Relaxed surfaces of HfTe4 (P4/nbm)

Miller indices refer to the conventional cell with roughly a = 6.3 Å, c = 7.2 Å. A slab's termination, or an adsorbate's site, needn't be the most stable one. Unless it was free, the lattice is the bulk crystal's, which may come from another functional.

A (001) slab (4 Hf and 16 Te atoms), relaxed in r2SCAN+rVV10:
20
Lattice="6.5009 0 0 0 6.5009 0 0 0 25.7548" pbc="T T F"
Te 5.876 0.625 7.494
Te 3.876 2.625 7.494
Te 0.625 3.876 7.494
Te 2.625 5.876 7.494
Hf 1.625 1.625 9.231
Hf 4.876 4.876 9.231
Te 3.878 0.628 10.962
Te 5.873 2.623 10.962
Te 2.623 3.878 10.962
Te 0.628 5.873 10.962
Te 5.873 0.628 14.793
Te 3.878 2.623 14.793
Te 0.628 3.878 14.793
Te 2.623 5.873 14.793
Hf 1.625 1.625 16.524
Hf 4.876 4.876 16.524
Te 3.876 0.625 18.261
Te 5.876 2.625 18.261
Te 2.625 3.876 18.261
Te 0.625 5.876 18.261
